Relaxed structures: Cs2TaF2Br4

One point defect at a time was put into Cs2TaF2Br4: F vacancy; Ta interstitial. The perfect cell has 36 atoms. Its lattice was held, and the atoms relaxed.

A neutral F vacancy in Cs2TaF2Br4 (C2/m), 36-atom cell, relaxed in r2SCAN:
35
Lattice="0 10.8623 0 0.1896 0 10.908 10.0725 -5.4312 -5.4317" pbc="T T T"
Br 7.604 -2.946 -2.732
Br 7.604 2.946 -2.732
Ta 6.971 5.431 -2.645
F 5.165 5.431 -2.301
Br 8.003 5.431 -0.305
Br 2.955 0 -0.156
Cs 5.076 2.968 0.131
Cs 5.076 7.895 0.131
Br 7.245 0 0.165
Br 2.17 5.431 0.187
F 9.572 0 2.346
F 4.482 5.431 2.334
Br 7.701 -2.619 2.738
Ta 7.699 0 2.739
Br 7.701 2.619 2.738
Br 2.569 2.815 2.756
Ta 2.618 5.431 2.759
Br 2.569 8.048 2.756
F 5.828 0 3.138
F 0.757 5.431 3.204
Br 8.154 0 5.315
Br 3.164 5.431 5.311
Cs 5.202 -2.322 5.423
Cs 5.202 2.322 5.423
Cs 0.148 3.118 5.504
Cs 0.148 7.745 5.504
Br 2.198 0 5.616
Br 7.508 5.431 5.724
F 4.584 0 7.748
Ta 2.72 0 8.171
Br 2.77 2.614 8.172
Br 2.77 8.248 8.172
F 0.852 0 8.583
Cs 0.252 2.481 10.783
Cs 0.252 8.381 10.783

A neutral F vacancy in Cs2TaF2Br4 (C2/m), 36-atom cell, relaxed in PBEsol:
35
Lattice="0 10.7329 0 0.1967 0 10.7498 9.9141 -5.3664 -5.3436" pbc="T T T"
Br 7.494 -2.913 -2.681
Br 7.494 2.913 -2.681
Ta 6.835 5.366 -2.606
F 5.02 5.366 -2.316
Br 7.83 5.366 -0.274
Br 2.863 0 -0.125
Br 7.177 0 0.144
Cs 5.004 2.887 0.135
Cs 5.004 7.846 0.135
Br 2.18 5.366 0.163
F 9.467 0 2.347
F 4.454 5.366 2.338
Br 7.591 -2.599 2.708
Ta 7.589 0 2.707
Br 7.591 2.599 2.708
Br 2.534 2.769 2.719
Ta 2.583 5.366 2.724
Br 2.534 7.964 2.719
F 5.712 0 3.069
F 0.716 5.366 3.134
Cs 5.13 -2.33 5.349
Br 8.001 0 5.271
Cs 5.13 2.33 5.349
Br 3.083 5.366 5.267
Cs 0.163 3.048 5.433
Cs 0.163 7.685 5.433
Br 2.213 0 5.506
Br 7.432 5.366 5.636
F 4.556 0 7.672
Ta 2.684 0 8.053
Br 2.735 2.594 8.056
Br 2.735 8.139 8.056
F 0.81 0 8.423
Cs 0.265 2.489 10.631
Cs 0.265 8.244 10.631

A neutral Ta interstitial in Cs2TaF2Br4 (C2/m), 36-atom cell, relaxed in r2SCAN:
{"group": "P-1", "cell": {"a": 10.862, "b": 10.91, "c": 12.667, "alpha": 114.51, "beta": 115.39, "gamma": 90.0}, "sites": [["Br", "2i", 0.0065, 0.2465, 0.9951], ["Br", "2i", 0.0294, 0.7954, 0.5602], ["Br", "2i", 0.2254, 0.9902, 0.9517], ["Br", "2i", 0.2582, 0.9964, 0.4944], ["Br", "2i", 0.273, 0.5058, 0.0525], ["Br", "2i", 0.2838, 0.5114, 0.5205], ["Br", "2i", 0.4757, 0.7436, 0.4508], ["Br", "2i", 0.4964, 0.2571, 0.0168], ["Cs", "2i", 0.0818, 0.618, 0.2498], ["Cs", "2i", 0.1651, 0.1234, 0.2487], ["Cs", "2i", 0.3431, 0.3616, 0.7548], ["Cs", "2i", 0.4239, 0.8971, 0.7595], ["F", "2i", 0.1284, 0.553, 0.7388], ["F", "2i", 0.1663, 0.1989, 0.8205], ["F", "2i", 0.3342, 0.2942, 0.1859], ["F", "2i", 0.4113, 0.9504, 0.3163], ["Ta", "1f", 0.5, 0, 0.5], ["Ta", "2i", 0.0989, 0.5848, 0.5898], ["Ta", "2i", 0.2501, 0.2495, 0.0039]]}

A neutral Ta interstitial in Cs2TaF2Br4 (C2/m), 36-atom cell, relaxed in PBEsol:
{"group": "P-1", "cell": {"a": 10.733, "b": 10.752, "c": 12.476, "alpha": 114.44, "beta": 115.48, "gamma": 90.0}, "sites": [["Br", "2i", 0.01, 0.2534, 0.5046], ["Br", "2i", 0.0242, 0.758, 0.0476], ["Br", "2i", 0.221, 0.9932, 0.4487], ["Br", "2i", 0.2355, 0.0098, 0.0185], ["Br", "2i", 0.2377, 0.4965, 0.9947], ["Br", "2i", 0.273, 0.5116, 0.547], ["Br", "2i", 0.4694, 0.7038, 0.9407], ["Br", "2i", 0.4808, 0.2432, 0.4835], ["Cs", "2i", 0.0847, 0.6219, 0.7477], ["Cs", "2i", 0.1658, 0.118, 0.7497], ["Cs", "2i", 0.3382, 0.3961, 0.2592], ["Cs", "2i", 0.4092, 0.8617, 0.2552], ["F", "2i", 0.0965, 0.5521, 0.1869], ["F", "2i", 0.1466, 0.2039, 0.311], ["F", "2i", 0.3472, 0.3038, 0.6828], ["F", "2i", 0.3872, 0.9474, 0.7584], ["Ta", "1c", 0, 0.5, 0], ["Ta", "2i", 0.2462, 0.2511, 0.4963], ["Ta", "2i", 0.4914, 0.0859, 0.0917]]}
